Relaxed point defects in MgAlGaTe4 (I-4)

Each is one defect in a periodic cell, named by the atoms that it adds and removes. Nearby atoms may have rearranged, and its site needn't be the most stable one. Unless it was free, the lattice is the bulk crystal's, which may come from another functional.

Ga in place of one Te atom (Al8Ga9Mg8Te31, charge -3), loosely relaxed in r2SCAN+rVV10:
56
Lattice="-12.3668 0 0 0 -12.3668 0 -6.1834 -6.1834 11.7655" pbc="T T T"
Al -3.027 -9.236 0.029
Mg -0.033 -6.283 0.036
Al -3.105 -3.146 0.012
Mg -12.178 -12.269 0.211
Al -9.374 -9.533 0.268
Te -7.817 -7.703 1.51
Te -10.724 -4.579 1.548
Te -1.7 -1.568 1.547
Te -4.543 -10.774 1.562
Te -4.462 -4.697 1.636
Te -7.967 -1.453 1.634
Ga -10.289 -11.301 1.725
Te -1.605 -7.843 1.685
Ga -11.985 -9.697 2.577
Ga -6.224 -9.22 2.896
Ga -12.408 -3.075 2.924
Ga -6.226 -3.088 2.854
Te -4.711 -13.75 4.231
Te -7.817 -10.904 4.208
Te -10.89 -7.559 4.242
Te -10.896 -13.808 4.344
Te -13.91 -10.952 4.295
Te -4.677 -7.63 4.333
Te -7.737 -4.768 4.274
Te -13.914 -4.722 4.326
Al -6.231 -12.299 5.819
Mg -9.34 -9.169 5.807
Mg -3.115 -15.364 5.877
Al -12.478 -12.367 5.89
Mg -15.451 -9.338 5.886
Al -12.32 -6.167 5.86
Al -6.215 -6.178 5.889
Mg -9.301 -3.12 5.896
Te -7.588 -13.895 7.439
Te -10.931 -10.849 7.417
Te -13.805 -7.679 7.435
Te -4.763 -4.637 7.449
Te -13.817 -13.886 7.548
Te -4.816 -10.849 7.458
Te -7.637 -7.709 7.486
Te -10.972 -4.628 7.521
Ga -9.269 -12.368 8.781
Ga -15.439 -6.153 8.842
Ga -9.299 -6.167 8.893
Ga -15.532 -12.352 8.956
Te -13.924 -16.837 10.144
Te -17.031 -7.834 10.11
Te -10.765 -14.045 10.154
Te -7.741 -10.726 10.178
Te -13.891 -10.592 10.206
Te -10.853 -7.902 10.212
Te -7.7 -16.944 10.271
Te -16.923 -14.129 10.34
Mg -12.427 -18.524 11.742
Mg -12.329 -12.341 11.727
Al -15.492 -9.189 11.737

Ga in place of one Te atom (Al8Ga9Mg8Te31, charge +2, atomic moments summing to 0.5 μB), loosely relaxed in r2SCAN+rVV10:
56
Lattice="-12.3668 0 0 0 -12.3668 0 -6.1834 -6.1834 11.7655" pbc="T T T"
Al -9.293 -9.295 0.05
Al -3.129 -9.212 0.027
Mg -6.26 -6.207 0.014
Te -7.754 -1.614 1.5
Te -4.499 -10.801 1.617
Te -1.707 -7.671 1.6
Te -4.535 -4.664 1.605
Te -10.684 -4.629 1.587
Te -1.753 -1.557 1.627
Te -7.956 -7.772 1.667
Ga -9.583 -11.824 2.215
Ga -6.18 -9.255 2.907
Ga -12.333 -9.192 2.865
Ga -12.377 -3.093 2.863
Ga -6.14 -3.144 3.03
Te -10.844 -13.729 4.232
Te -13.86 -10.911 4.207
Te -4.667 -13.748 4.285
Te -7.747 -10.882 4.336
Te -4.682 -7.612 4.289
Te -10.82 -7.54 4.275
Te -7.753 -4.769 4.294
Te -13.884 -4.717 4.268
Mg -15.449 -15.427 5.871
Mg -9.284 -15.445 5.893
Al -6.225 -12.431 5.918
Al -12.396 -12.285 5.869
Mg -3.096 -9.3 5.855
Mg -9.342 -9.186 5.947
Al -12.389 -6.174 5.868
Al -6.199 -6.173 5.885
Te -13.752 -13.894 7.46
Te -7.643 -13.912 7.527
Te -4.793 -10.855 7.468
Te -10.982 -10.805 7.49
Te -13.793 -7.723 7.462
Te -7.586 -7.69 7.514
Te -11.013 -4.619 7.487
Te -4.783 -4.612 7.453
Ga -15.471 -6.162 8.742
Ga -15.487 -12.414 8.818
Ga -9.323 -12.346 8.844
Ga -9.291 -6.143 8.807
Te -13.958 -10.719 10.145
Te -10.804 -7.857 10.129
Te -13.991 -16.895 10.222
Te -7.773 -16.797 10.173
Te -17.029 -14.109 10.208
Te -10.856 -14.03 10.177
Te -7.765 -10.668 10.151
Te -16.963 -7.816 10.172
Mg -6.447 -6.37 11.565
Mg -12.279 -18.512 11.706
Mg -6.208 -12.348 11.738
Al -15.485 -9.311 11.729
Al -9.321 -9.301 11.755

Ga in place of one Te atom (Al8Ga9Mg8Te31, charge -2, atomic moments summing to 0.4 μB), loosely relaxed in r2SCAN+rVV10:
56
Lattice="-12.3668 0 0 0 -12.3668 0 -6.1834 -6.1834 11.7655" pbc="T T T"
Al -3.048 -9.244 0.023
Mg -0.024 -6.256 0.037
Al -3.102 -3.132 0.02
Mg -12.272 -0.078 0.118
Al -9.29 -9.433 0.17
Ga -10.549 -11.099 1.455
Te -4.528 -10.784 1.576
Te -7.803 -7.701 1.566
Te -4.509 -4.669 1.617
Te -10.723 -4.598 1.579
Te -1.718 -1.594 1.604
Te -7.923 -1.512 1.603
Te -1.65 -7.799 1.651
Ga -12.089 -9.568 2.663
Ga -6.19 -9.229 2.922
Ga -6.22 -3.091 2.893
Ga -12.391 -3.081 2.955
Te -10.884 -13.791 4.348
Te -4.702 -13.778 4.259
Te -13.906 -10.935 4.315
Te -7.743 -10.896 4.284
Te -10.872 -7.569 4.278
Te -4.665 -7.609 4.334
Te -7.724 -4.751 4.299
Te -13.893 -4.737 4.338
Mg -9.33 -9.194 5.848
Mg -9.288 -15.462 5.904
Mg -3.111 -15.406 5.89
Al -12.455 -12.349 5.898
Al -6.208 -12.339 5.855
Mg -15.433 -9.301 5.89
Al -12.324 -6.191 5.887
Al -6.201 -6.176 5.902
Te -13.813 -13.892 7.536
Te -7.587 -13.895 7.474
Te -10.939 -10.841 7.456
Te -4.795 -10.834 7.466
Te -13.789 -7.696 7.469
Te -7.615 -7.717 7.5
Te -10.933 -4.647 7.519
Te -4.77 -4.635 7.474
Ga -9.276 -12.364 8.807
Ga -15.447 -6.17 8.841
Ga -15.525 -12.38 8.872
Ga -9.263 -6.172 8.866
Te -13.896 -16.85 10.104
Te -10.778 -14.056 10.146
Te -17.013 -7.906 10.072
Te -13.958 -10.683 10.174
Te -7.746 -10.717 10.19
Te -10.801 -7.861 10.206
Te -7.716 -16.936 10.252
Te -16.935 -14.073 10.266
Mg -12.408 -18.52 11.742
Mg -12.346 -12.368 11.72
Al -15.498 -9.237 11.741

Ga in place of one Mg atom (Al8Ga9Mg7Te32, charge -1), relaxed in r2SCAN+rVV10:
56
Lattice="-12.3668 0 0 0 -12.3668 0 -6.1834 -6.1834 11.7655" pbc="T T T"
Al -9.257 -9.188 0.006
Al -3.203 -3.148 0.046
Ga -12.133 -0.418 0.406
Te -10.756 -4.51 1.51
Te -7.883 -1.55 1.53
Te -4.509 -10.787 1.591
Te -7.816 -7.682 1.584
Te -1.67 -7.707 1.568
Te -4.592 -4.72 1.611
Te -10.595 -10.639 1.656
Te -2.034 -1.648 1.781
Ga -6.196 -9.269 2.938
Ga -12.325 -9.18 2.929
Ga -12.51 -3.076 2.902
Ga -6.237 -3.108 2.896
Te -10.904 -13.776 4.217
Te -4.721 -13.788 4.263
Te -7.728 -10.957 4.286
Te -13.883 -10.865 4.264
Te -4.674 -7.598 4.308
Te -10.779 -7.54 4.278
Te -13.863 -4.819 4.339
Te -7.763 -4.736 4.3
Al -12.382 -12.339 5.833
Mg -3.1 -3.086 5.804
Mg -9.326 -15.405 5.87
Al -6.21 -12.384 5.892
Mg -9.274 -9.262 5.861
Mg -15.444 -9.229 5.914
Al -12.26 -6.152 5.925
Al -6.203 -6.15 5.879
Te -13.793 -13.89 7.419
Te -10.95 -10.839 7.45
Te -4.759 -4.611 7.441
Te -7.625 -13.912 7.503
Te -4.777 -10.833 7.451
Te -13.714 -7.679 7.463
Te -7.598 -7.708 7.465
Te -10.866 -4.635 7.555
Ga -15.459 -12.357 8.781
Ga -9.287 -12.365 8.821
Ga -15.418 -6.141 8.762
Ga -9.191 -6.186 8.93
Te -16.928 -7.893 9.925
Te -16.986 -14.013 10.142
Te -13.91 -10.721 10.14
Te -13.937 -16.831 10.172
Te -10.736 -14.103 10.163
Te -7.797 -10.655 10.175
Te -10.831 -7.866 10.168
Te -7.574 -17.102 10.406
Al -15.474 -9.228 11.639
Mg -12.365 -18.522 11.744
Mg -12.345 -12.428 11.698
Mg -6.189 -12.337 11.718
Al -9.171 -15.527 11.753

Al in place of one Te atom (Al9Ga8Mg8Te31, charge +1), relaxed in r2SCAN+rVV10:
56
Lattice="-12.3668 0 0 0 -12.3668 0 -6.1834 -6.1834 11.7655" pbc="T T T"
Al -3.197 -3.099 0
Al -2.986 -9.297 0.127
Mg -12.332 -6.291 0.105
Al -9.178 -9.605 0.214
Te -1.711 -1.429 1.398
Te -7.863 -1.542 1.525
Te -7.893 -7.702 1.564
Te -10.677 -4.56 1.581
Te -4.598 -4.634 1.575
Te -4.542 -10.772 1.659
Te -1.405 -8.002 1.745
Al -10.057 -10.909 2.416
Ga -12.379 -2.937 2.739
Ga -6.173 -9.114 2.897
Ga -6.252 -3.105 2.929
Ga -12.115 -9.609 3.194
Te -10.885 -13.49 4.077
Te -13.889 -4.586 4.136
Te -4.732 -13.744 4.203
Te -7.851 -10.717 4.293
Te -10.825 -7.51 4.341
Te -7.773 -4.761 4.292
Te -14.037 -10.952 4.437
Te -4.648 -7.567 4.371
Mg -9.327 -15.299 5.709
Mg -3.103 -15.377 5.81
Al -6.277 -12.414 5.829
Al -12.397 -6.025 5.77
Al -12.459 -12.332 5.934
Al -6.165 -6.083 5.91
Mg -15.527 -9.259 6.041
Mg -9.405 -9.118 6.053
Te -7.642 -13.927 7.443
Te -13.735 -7.59 7.384
Te -11.052 -4.417 7.361
Te -13.77 -13.971 7.517
Te -4.86 -10.953 7.509
Te -10.967 -10.859 7.536
Te -4.734 -4.55 7.474
Te -7.647 -7.553 7.575
Ga -9.426 -5.93 8.746
Ga -9.252 -12.37 8.846
Ga -15.354 -6.057 8.755
Ga -15.533 -12.527 8.889
Te -16.779 -7.862 10.024
Te -13.813 -16.835 10.148
Te -7.751 -16.839 10.141
Te -13.959 -10.749 10.076
Te -10.817 -7.801 10.085
Te -10.684 -14.059 10.265
Te -7.747 -10.734 10.289
Te -16.947 -14.226 10.375
Mg -6.948 -7.105 10.598
Mg -12.318 -18.531 11.746
Mg -12.392 -12.393 11.679
Al -15.418 -9.309 11.705

Al in place of one Te atom (Al9Ga8Mg8Te31, charge +3), relaxed in r2SCAN+rVV10:
56
Lattice="-12.3668 0 0 0 -12.3668 0 -6.1834 -6.1834 11.7655" pbc="T T T"
Mg -6.122 -12.325 0.006
Al -3.158 -3.047 0.015
Al -3.016 -9.282 0.099
Mg -12.354 -6.251 0.103
Te -7.976 -7.716 1.531
Te -10.674 -4.579 1.614
Te -4.705 -4.441 1.612
Te -1.742 -1.477 1.618
Te -8.051 -1.322 1.593
Te -4.502 -10.817 1.662
Te -1.214 -8.192 1.669
Ga -6.198 -9.202 2.801
Ga -12.433 -3.097 2.839
Al -9.861 -11.803 2.917
Ga -11.84 -9.822 2.998
Ga -6.336 -2.961 3.052
Te -10.762 -7.681 4.243
Te -4.701 -7.545 4.155
Te -13.948 -4.742 4.184
Te -4.727 -13.701 4.299
Te -13.803 -11.054 4.303
Te -7.806 -4.752 4.265
Te -10.898 -13.822 4.415
Te -7.787 -10.773 4.378
Mg -3.074 -9.247 5.677
Al -12.399 -6.229 5.725
Mg -3.08 -15.406 5.839
Al -6.206 -6.159 5.823
Al -6.234 -12.363 5.931
Mg -9.196 -15.493 5.997
Al -12.411 -12.332 6.051
Mg -9.373 -9.142 6.093
Te -4.817 -10.684 7.36
Te -13.792 -7.748 7.353
Te -11.064 -4.645 7.369
Te -4.795 -4.598 7.393
Te -7.578 -7.64 7.531
Te -13.831 -13.884 7.573
Te -7.619 -13.843 7.552
Te -10.97 -10.82 7.605
Ga -15.491 -6.193 8.61
Ga -15.521 -12.206 8.727
Ga -9.368 -6.113 8.754
Ga -9.293 -12.338 8.943
Te -17.035 -13.969 10.036
Te -13.896 -17.001 10.067
Te -7.819 -16.786 10.067
Te -16.968 -7.834 10.065
Te -10.838 -7.829 10.135
Te -13.98 -10.588 10.156
Te -10.77 -14.019 10.326
Te -7.748 -10.712 10.312
Al -15.07 -15.088 11.226
Mg -6.593 -6.495 11.309
Mg -12.412 -12.263 11.742
Al -15.55 -9.213 11.74

Al in place of one Te atom (Al9Ga8Mg8Te31, charge +5), loosely relaxed in r2SCAN+rVV10:
56
Lattice="-12.3668 0 0 0 -12.3668 0 -6.1834 -6.1834 11.7655" pbc="T T T"
Al -3.198 -3.09 0.03
Te -1.752 -7.608 1.515
Te -7.689 -1.659 1.493
Te -1.728 -1.47 1.52
Te -7.967 -7.699 1.567
Te -4.528 -4.66 1.643
Te -10.641 -4.634 1.617
Te -4.451 -10.798 1.657
Ga -6.13 -9.154 2.746
Ga -12.506 -3.175 2.678
Ga -6.076 -3.212 3.139
Al -8.937 -12.752 3.336
Ga -12.827 -8.86 3.322
Te -13.928 -10.978 4.222
Te -10.837 -7.52 4.225
Te -13.95 -4.685 4.228
Te -4.641 -13.724 4.271
Te -4.731 -7.579 4.272
Te -7.778 -4.796 4.302
Te -10.966 -13.884 4.396
Te -7.688 -10.777 4.419
Mg -3.16 -9.259 5.848
Al -12.404 -6.082 5.819
Mg -15.448 -15.393 5.895
Al -6.212 -6.164 5.914
Al -6.124 -12.429 5.975
Al -12.39 -12.168 5.988
Mg -9.451 -9.122 6.038
Mg -9.198 -3.18 6.028
Te -13.755 -7.711 7.36
Te -4.782 -4.604 7.45
Te -7.619 -13.863 7.527
Te -13.779 -13.803 7.469
Te -4.856 -10.726 7.475
Te -11.09 -4.548 7.468
Te -10.977 -10.751 7.602
Te -7.664 -7.627 7.562
Ga -15.449 -6.175 8.637
Ga -15.475 -12.23 8.743
Ga -9.417 -6.049 8.801
Ga -9.286 -12.325 8.89
Te -17.01 -14.008 10.018
Te -13.883 -16.962 10.084
Te -7.786 -16.784 10.099
Te -13.914 -10.624 10.14
Te -16.866 -7.863 10.053
Te -10.868 -7.836 10.149
Te -10.84 -14.02 10.171
Te -7.771 -10.641 10.233
Mg -6.882 -6.892 10.846
Al -15.064 -15.085 11.264
Mg -12.231 -18.419 11.724
Al -9.308 -15.441 11.75
Mg -18.486 -12.337 11.718
Mg -12.379 -12.305 11.737
Al -15.545 -9.329 11.687

Al in place of one Te atom (Al9Ga8Mg8Te31, charge -1), relaxed in r2SCAN+rVV10:
56
Lattice="-12.3668 0 0 0 -12.3668 0 -6.1834 -6.1834 11.7655" pbc="T T T"
Al -3.025 -9.269 0.034
Mg -0.01 -6.241 0.014
Al -9.222 -9.345 0.129
Al -10.941 -10.802 1.305
Te -7.876 -1.549 1.543
Te -4.512 -10.781 1.6
Te -1.611 -7.801 1.648
Te -7.796 -7.676 1.606
Te -10.716 -4.597 1.577
Te -4.551 -4.647 1.594
Te -1.789 -1.604 1.601
Ga -12.203 -9.439 2.942
Ga -6.15 -9.208 2.939
Ga -12.403 -3.065 2.913
Ga -6.217 -3.09 2.918
Te -10.892 -13.674 4.2
Te -7.751 -10.876 4.238
Te -4.693 -13.771 4.258
Te -4.632 -7.562 4.333
Te -10.86 -7.548 4.324
Te -13.894 -4.732 4.306
Te -7.738 -4.734 4.302
Te -13.975 -10.893 4.371
Mg -9.329 -15.374 5.815
Al -6.238 -12.352 5.831
Mg -3.111 -15.425 5.878
Al -12.437 -12.332 5.871
Mg -9.299 -9.205 5.875
Al -12.349 -6.14 5.903
Al -6.186 -6.143 5.897
Mg -15.471 -9.235 5.965
Te -7.606 -13.904 7.449
Te -13.784 -13.903 7.489
Te -4.816 -10.858 7.462
Te -10.938 -10.841 7.451
Te -13.765 -7.662 7.502
Te -7.604 -7.681 7.489
Te -10.941 -4.583 7.475
Te -4.763 -4.62 7.495
Ga -15.495 -12.383 8.816
Ga -9.275 -12.373 8.802
Ga -9.279 -6.129 8.822
Ga -15.433 -6.137 8.861
Te -16.963 -7.935 10.05
Te -13.869 -16.832 10.139
Te -13.929 -10.704 10.134
Te -10.814 -7.842 10.149
Te -7.712 -16.925 10.219
Te -16.928 -14.054 10.23
Te -10.756 -14.058 10.176
Te -7.758 -10.715 10.185
Mg -12.361 -18.519 11.738
Mg -12.353 -12.379 11.712
Al -15.466 -9.287 11.718
Al -9.33 -9.315 11.75
Mg -6.198 -6.418 11.763

Al in place of one Te atom (Al9Ga8Mg8Te31, charge +2, atomic moments summing to 0.5 μB), relaxed in r2SCAN+rVV10:
56
Lattice="-12.3668 0 0 0 -12.3668 0 -6.1834 -6.1834 11.7655" pbc="T T T"
Al -3.011 -9.298 0.112
Mg -12.324 -6.235 0.086
Al -9.2 -9.494 0.164
Te -1.722 -1.426 1.398
Te -7.908 -1.462 1.536
Te -7.921 -7.721 1.616
Te -4.651 -4.587 1.569
Te -10.666 -4.547 1.596
Te -4.521 -10.78 1.677
Te -1.39 -7.99 1.707
Al -9.941 -11.154 2.497
Ga -12.395 -2.941 2.723
Ga -6.161 -9.14 2.908
Ga -6.278 -3.053 2.951
Ga -12.098 -9.543 3.118
Te -10.88 -13.513 4.115
Te -13.897 -4.604 4.112
Te -4.715 -13.736 4.216
Te -7.813 -10.738 4.338
Te -4.649 -7.554 4.342
Te -10.775 -7.549 4.322
Te -7.772 -4.743 4.298
Te -13.955 -10.968 4.366
Al -12.425 -6.077 5.733
Mg -3.093 -15.392 5.808
Mg -9.314 -15.318 5.759
Al -6.254 -12.435 5.862
Al -6.162 -6.079 5.905
Al -12.439 -12.323 5.959
Mg -3.135 -9.267 5.962
Mg -9.38 -9.14 6.092
Te -11.098 -4.461 7.338
Te -13.737 -7.631 7.373
Te -13.776 -13.961 7.519
Te -7.635 -13.931 7.476
Te -4.831 -10.924 7.483
Te -4.733 -4.55 7.474
Te -10.965 -10.858 7.564
Te -7.641 -7.539 7.58
Ga -15.375 -6.094 8.724
Ga -9.448 -5.943 8.742
Ga -15.517 -12.483 8.877
Ga -9.259 -12.383 8.871
Te -16.803 -7.874 10.014
Te -7.778 -16.819 10.116
Te -13.957 -10.731 10.111
Te -10.835 -7.803 10.08
Te -13.862 -16.869 10.18
Te -16.973 -14.194 10.342
Te -10.722 -14.066 10.271
Te -7.754 -10.719 10.273
Mg -6.938 -7.046 10.62
Mg -12.418 -12.4 11.701
Al -15.434 -9.278 11.716
Mg -12.291 -18.526 11.759
Al -9.389 -9.277 11.754

Al in place of one Te atom (Al9Ga8Mg8Te31, charge +4, atomic moments summing to 0.4 μB), loosely relaxed in r2SCAN+rVV10:
56
Lattice="-12.3668 0 0 0 -12.3668 0 -6.1834 -6.1834 11.7655" pbc="T T T"
Al -3.189 -3.101 0.007
Te -7.705 -1.661 1.435
Te -1.738 -7.621 1.503
Te -1.765 -1.48 1.529
Te -4.464 -10.77 1.648
Te -7.949 -7.664 1.577
Te -4.495 -4.695 1.611
Te -10.674 -4.614 1.614
Ga -12.5 -3.13 2.737
Ga -6.134 -9.14 2.792
Ga -6.11 -3.204 3.001
Ga -12.83 -8.872 3.327
Al -8.469 -13.212 3.838
Te -4.696 -13.727 4.232
Te -13.953 -10.967 4.243
Te -10.855 -7.518 4.237
Te -13.965 -4.703 4.225
Te -11.004 -13.854 4.349
Te -4.699 -7.541 4.277
Te -7.773 -4.77 4.287
Te -7.697 -10.717 4.38
Mg -3.119 -15.384 5.845
Al -12.419 -6.076 5.834
Al -6.189 -12.371 5.906
Mg -3.174 -9.245 5.878
Al -6.215 -6.138 5.9
Mg -9.265 -15.492 5.96
Al -12.386 -12.211 5.959
Mg -9.429 -9.143 6.014
Te -13.8 -13.832 7.438
Te -13.771 -7.695 7.391
Te -4.792 -4.577 7.45
Te -7.648 -13.836 7.498
Te -4.852 -10.765 7.467
Te -7.658 -7.624 7.537
Te -11.072 -4.549 7.462
Te -10.992 -10.757 7.574
Ga -15.482 -12.269 8.727
Ga -15.461 -6.144 8.66
Ga -9.398 -6.056 8.785
Ga -9.297 -12.316 8.879
Te -17.022 -14.017 10.045
Te -13.88 -16.94 10.101
Te -7.791 -16.763 10.085
Te -10.851 -14.019 10.148
Te -13.946 -10.65 10.128
Te -16.882 -7.854 10.054
Te -10.848 -7.822 10.144
Te -7.762 -10.63 10.193
Mg -6.837 -6.813 10.935
Al -15.071 -15.081 11.307
Mg -12.24 -18.437 11.741
Al -9.321 -15.43 11.739
Mg -18.496 -12.314 11.714
Mg -12.38 -12.302 11.717
Al -15.545 -9.323 11.692

Ga in place of one Mg atom (Al16Ga17Mg15Te64, charge +1), relaxed in r2SCAN+rVV10:
112
Lattice="0 -12.3668 -11.7655 -12.3668 0 -11.7655 12.3668 0 -11.7655" pbc="T T T"
Te -1.545 -10.97 -30.981
Mg 3.098 -9.276 -29.385
Te -4.784 -10.835 -27.8
Te 1.407 -10.821 -27.796
Te -1.407 -7.726 -27.814
Ga 3.087 -6.188 -26.475
Te -7.754 -10.705 -25.137
Te -1.568 -10.694 -25.127
Te 4.617 -10.689 -25.132
Te 1.568 -7.854 -25.118
Te -4.617 -7.848 -25.119
Te -1.547 -4.515 -25.144
Mg 6.174 -12.359 -23.537
Al -3.089 -9.273 -23.531
Al 3.095 -9.279 -23.525
Al 9.285 -9.293 -23.475
Mg -6.185 -6.185 -23.513
Mg -0.008 -6.194 -23.525
Al 3.084 -3.073 -23.476
Te -10.765 -10.885 -21.99
Te -1.604 -1.482 -21.989
Te -4.51 -10.811 -21.944
Te 1.679 -10.811 -21.934
Te 7.859 -10.83 -21.915
Te -7.906 -7.781 -21.939
Te -1.688 -7.737 -21.925
Te 4.509 -7.738 -21.936
Te -4.465 -4.588 -21.939
Te 1.669 -4.624 -21.925
Ga -6.183 -9.28 -20.604
Ga -0.001 -9.275 -20.604
Ga 6.179 -9.274 -20.586
Ga 12.32 -9.299 -20.567
Ga 0.046 -3.07 -20.567
Te -1.533 -10.951 -19.263
Te -10.839 -7.642 -19.257
Te -4.667 -7.591 -19.264
Te 1.521 -7.594 -19.257
Te -7.7 -4.777 -19.264
Te -1.527 -4.728 -19.257
Te 4.653 -10.955 -19.244
Te -7.703 -10.935 -19.228
Te 7.708 -7.604 -19.241
Te 4.66 -4.763 -19.241
Te -4.663 -1.434 -19.228
Te 1.546 -1.399 -19.216
Mg -3.095 -9.268 -17.681
Mg 3.094 -9.26 -17.664
Al 0.005 -6.173 -17.656
Al 12.362 -6.196 -17.657
Mg 9.272 -3.108 -17.663
Al 6.174 -12.364 -17.636
Mg 9.258 -9.273 -17.63
Al -6.184 -6.184 -17.647
Al 6.184 -6.183 -17.643
Mg -3.099 -3.094 -17.62
Mg 3.108 -3.096 -17.629
Al 0 -0.001 -17.611
Al 6.193 -0.003 -17.635
Te 1.388 -10.811 -16.073
Te -1.431 -7.712 -16.072
Te 4.769 -7.721 -16.052
Te -10.941 -4.655 -16.07
Te -4.739 -10.823 -16.037
Te -7.584 -7.714 -16.035
Te -4.786 -4.652 -16.033
Te 1.403 -4.64 -16.046
Te 7.594 -4.644 -16.048
Te -7.632 -1.542 -16.04
Te -1.411 -1.545 -16.033
Te 4.781 -1.531 -16.038
Ga 3.071 -12.324 -14.744
Ga -3.088 -6.179 -14.71
Ga 3.093 -6.18 -14.722
Ga 9.273 -6.187 -14.722
Ga -3.092 0 -14.708
Ga 3.091 0 -14.708
Te -4.575 -7.894 -13.357
Te 1.546 -7.853 -13.378
Te -7.791 -4.475 -13.357
Te -1.568 -4.515 -13.352
Te 4.617 -4.521 -13.354
Te -4.617 -1.679 -13.367
Te 1.568 -1.674 -13.362
Te 7.756 -1.662 -13.37
Te -1.499 -10.77 -13.301
Te -10.87 -1.603 -13.304
Al 3.069 -9.288 -11.814
Mg -6.184 -6.185 -11.78
Mg 0.006 -6.175 -11.759
Al -3.095 -3.089 -11.759
Al 3.089 -3.094 -11.765
Al 9.297 -3.081 -11.812
Mg -6.176 -0.009 -11.772
Mg -0.001 -0.001 -11.766
Te -1.673 -7.741 -10.153
Te -4.514 -4.628 -10.174
Te 1.685 -4.629 -10.163
Te -1.684 -1.555 -10.165
Te 4.505 -1.554 -10.175
Te -7.863 -1.535 -10.147
Ga -6.179 -3.093 -8.822
Ga 0 -3.092 -8.838
Ga 6.182 -3.087 -8.839
Te -1.521 -4.774 -7.491
Te -4.652 -1.413 -7.478
Te 1.533 -1.417 -7.498
Mg 3.093 -3.101 -5.916
Al 0 0 -5.914
Te -1.39 -1.556 -4.311
Ga -3.072 -0.044 -2.981
Ga 0.001 -0.002 -0.004

Al in place of one Mg atom (Al17Ga16Mg15Te64, charge +1), relaxed in r2SCAN+rVV10:
112
Lattice="0 -12.3668 -11.7655 -12.3668 0 -11.7655 12.3668 0 -11.7655" pbc="T T T"
Te -1.546 -10.97 -30.982
Mg 3.099 -9.277 -29.387
Te -4.784 -10.835 -27.801
Te 1.407 -10.821 -27.796
Te -1.406 -7.726 -27.815
Ga 3.087 -6.187 -26.476
Te -7.749 -10.702 -25.138
Te -1.567 -10.694 -25.128
Te 4.617 -10.689 -25.133
Te 1.568 -7.854 -25.119
Te -4.617 -7.848 -25.12
Te -1.548 -4.514 -25.144
Mg 6.174 -12.358 -23.537
Al -3.089 -9.273 -23.531
Al 3.095 -9.278 -23.526
Al 9.283 -9.289 -23.477
Mg -6.184 -6.184 -23.514
Mg -0.008 -6.194 -23.526
Al 3.085 -3.077 -23.478
Te -10.777 -10.875 -21.998
Te -1.595 -1.491 -21.996
Te -4.509 -10.811 -21.945
Te 1.679 -10.811 -21.935
Te 7.86 -10.828 -21.916
Te -7.904 -7.778 -21.937
Te -1.688 -7.736 -21.926
Te 4.51 -7.738 -21.936
Te -4.467 -4.589 -21.939
Te 1.674 -4.629 -21.925
Ga -6.183 -9.28 -20.604
Ga -0.001 -9.274 -20.604
Ga 6.179 -9.274 -20.587
Ga 12.315 -9.29 -20.563
Ga 0.052 -3.077 -20.563
Te -1.534 -10.95 -19.264
Te -10.839 -7.64 -19.256
Te -4.667 -7.591 -19.263
Te 1.52 -7.593 -19.257
Te -7.7 -4.777 -19.264
Te -1.527 -4.728 -19.257
Te 4.653 -10.955 -19.244
Te -7.703 -10.937 -19.23
Te 7.708 -7.604 -19.241
Te 4.66 -4.762 -19.242
Te -4.663 -1.432 -19.23
Te 1.546 -1.399 -19.216
Mg -3.094 -9.267 -17.68
Mg 3.094 -9.258 -17.666
Al 0.004 -6.173 -17.656
Al 12.362 -6.194 -17.656
Mg 9.272 -3.109 -17.665
Al 6.175 -12.364 -17.636
Mg 9.257 -9.272 -17.63
Al -6.184 -6.183 -17.647
Al 6.184 -6.183 -17.644
Mg -3.1 -3.092 -17.622
Mg 3.109 -3.096 -17.63
Al 0 0 -17.612
Al 6.193 -0.003 -17.636
Te 1.387 -10.809 -16.075
Te -1.429 -7.713 -16.07
Te 4.769 -7.72 -16.052
Te -10.943 -4.654 -16.068
Te -4.738 -10.825 -16.037
Te -7.586 -7.713 -16.037
Te -4.786 -4.652 -16.034
Te 1.403 -4.64 -16.048
Te 7.594 -4.645 -16.049
Te -7.633 -1.54 -16.041
Te -1.411 -1.545 -16.034
Te 4.781 -1.531 -16.038
Ga 3.075 -12.318 -14.749
Ga -3.088 -6.179 -14.711
Ga 3.093 -6.178 -14.723
Ga 9.273 -6.188 -14.723
Ga -3.092 0 -14.709
Ga 3.091 0 -14.709
Te -4.576 -7.892 -13.357
Te 1.549 -7.853 -13.378
Te -7.789 -4.475 -13.357
Te -1.568 -4.514 -13.353
Te 4.618 -4.52 -13.355
Te -4.617 -1.678 -13.367
Te 1.568 -1.674 -13.362
Te 7.751 -1.664 -13.371
Te -1.503 -10.779 -13.295
Te -10.864 -1.59 -13.296
Al 3.075 -9.285 -11.814
Mg -6.184 -6.184 -11.78
Mg 0.007 -6.174 -11.76
Al -3.094 -3.088 -11.76
Al 3.089 -3.094 -11.766
Al 9.292 -3.083 -11.814
Mg -6.175 -0.01 -11.772
Mg -0.001 -0.001 -11.767
Te -1.677 -7.735 -10.155
Te -4.514 -4.627 -10.175
Te 1.685 -4.629 -10.163
Te -1.683 -1.554 -10.166
Te 4.505 -1.554 -10.176
Te -7.864 -1.536 -10.148
Ga -6.179 -3.092 -8.822
Ga 0 -3.091 -8.838
Ga 6.181 -3.087 -8.838
Te -1.52 -4.774 -7.491
Te -4.652 -1.413 -7.478
Te 1.534 -1.416 -7.498
Mg 3.092 -3.101 -5.915
Al 0 0.001 -5.915
Te -1.389 -1.556 -4.312
Ga -3.076 -0.049 -2.985
Al -0.001 -0.002 -0.002
